Relaxed crystal structures

KCa2Fe4As4F2 (I4/mmm), relaxed in r2SCAN:
{"group": "I4/mmm", "cell": {"a": 3.905, "c": 31.346}, "sites": [["K", "2a", 0, 0, 0], ["Ca", "4e", 0, 0, 0.2912], ["Fe", "8g", 0, 0.5, 0.1119], ["As", "4e", 0, 0, 0.1591], ["As", "4e", 0, 0, 0.4336], ["F", "4d", 0, 0.5, 0.25]]}

Fe7As (I4/mmm), relaxed in r2SCAN:
{"group": "I4/mmm", "cell": {"a": 4.1, "c": 11.445}, "sites": [["As", "2a", 0, 0, 0], ["Fe", "2b", 0, 0, 0.5], ["Fe", "8g", 0, 0.5, 0.1281], ["Fe", "4e", 0, 0, 0.2494]]}

Fe8As (I4/mmm), relaxed in r2SCAN:
{"group": "I4/mmm", "cell": {"a": 8.441, "c": 3.074}, "sites": [["As", "2a", 0, 0, 0], ["Fe", "8h", 0.3307, 0.3307, 0], ["Fe", "8i", 0.3338, 0, 0]]}

Fe7As (I4/mmm), relaxed in r2SCAN:
{"group": "I4/mmm", "cell": {"a": 5.723, "c": 11.88}, "sites": [["As", "4e", 0, 0, 0.1325], ["Fe", "4e", 0, 0, 0.375], ["Fe", "8g", 0, 0.5, 0.1253], ["Fe", "8h", 0.2515, 0.2515, 0], ["Fe", "8f", 0.25, 0.25, 0.25]]}

FeRh2As (I4/mmm), relaxed in r2SCAN:
{"group": "I4/mmm", "cell": {"a": 3.937, "c": 7.109}, "sites": [["As", "2a", 0, 0, 0], ["Fe", "2b", 0, 0, 0.5], ["Rh", "4d", 0, 0.5, 0.25]]}

Fe6RhAs (I4/mmm), relaxed in r2SCAN:
{"group": "I4/mmm", "cell": {"a": 5.592, "c": 6.517}, "sites": [["As", "2a", 0, 0, 0], ["Rh", "2b", 0, 0, 0.5], ["Fe", "4c", 0, 0.5, 0], ["Fe", "8f", 0.25, 0.25, 0.25]]}

Fe6ZnAs (Fm-3m), relaxed in r2SCAN:
{"group": "Fm-3m", "cell": {"a": 7.334}, "sites": [["Fe", "24d", 0, 0.25, 0.25], ["Zn", "4a", 0, 0, 0], ["As", "4b", 0.5, 0.5, 0.5]]}

Fe6NiAs (I4/mmm), relaxed in r2SCAN:
{"group": "I4/mmm", "cell": {"a": 5.537, "c": 6.315}, "sites": [["As", "2a", 0, 0, 0], ["Ni", "2b", 0, 0, 0.5], ["Fe", "4c", 0, 0.5, 0], ["Fe", "8f", 0.25, 0.25, 0.25]]}

MnFe6As (I4/mmm), relaxed in r2SCAN:
{"group": "I4/mmm", "cell": {"a": 5.814, "c": 5.75}, "sites": [["As", "2a", 0, 0, 0], ["Mn", "2b", 0, 0, 0.5], ["Fe", "4c", 0, 0.5, 0], ["Fe", "8f", 0.25, 0.25, 0.25]]}

Fe3As (I4/mmm), relaxed in r2SCAN:
{"group": "I4/mmm", "cell": {"a": 3.631, "c": 7.655}, "sites": [["As", "2a", 0, 0, 0], ["Fe", "2b", 0, 0, 0.5], ["Fe", "4d", 0, 0.5, 0.25]]}

Fe6BeAs (Fm-3m), relaxed in r2SCAN:
{"group": "Fm-3m", "cell": {"a": 7.204}, "sites": [["Fe", "24d", 0, 0.25, 0.25], ["Be", "4a", 0, 0, 0], ["As", "4b", 0.5, 0.5, 0.5]]}
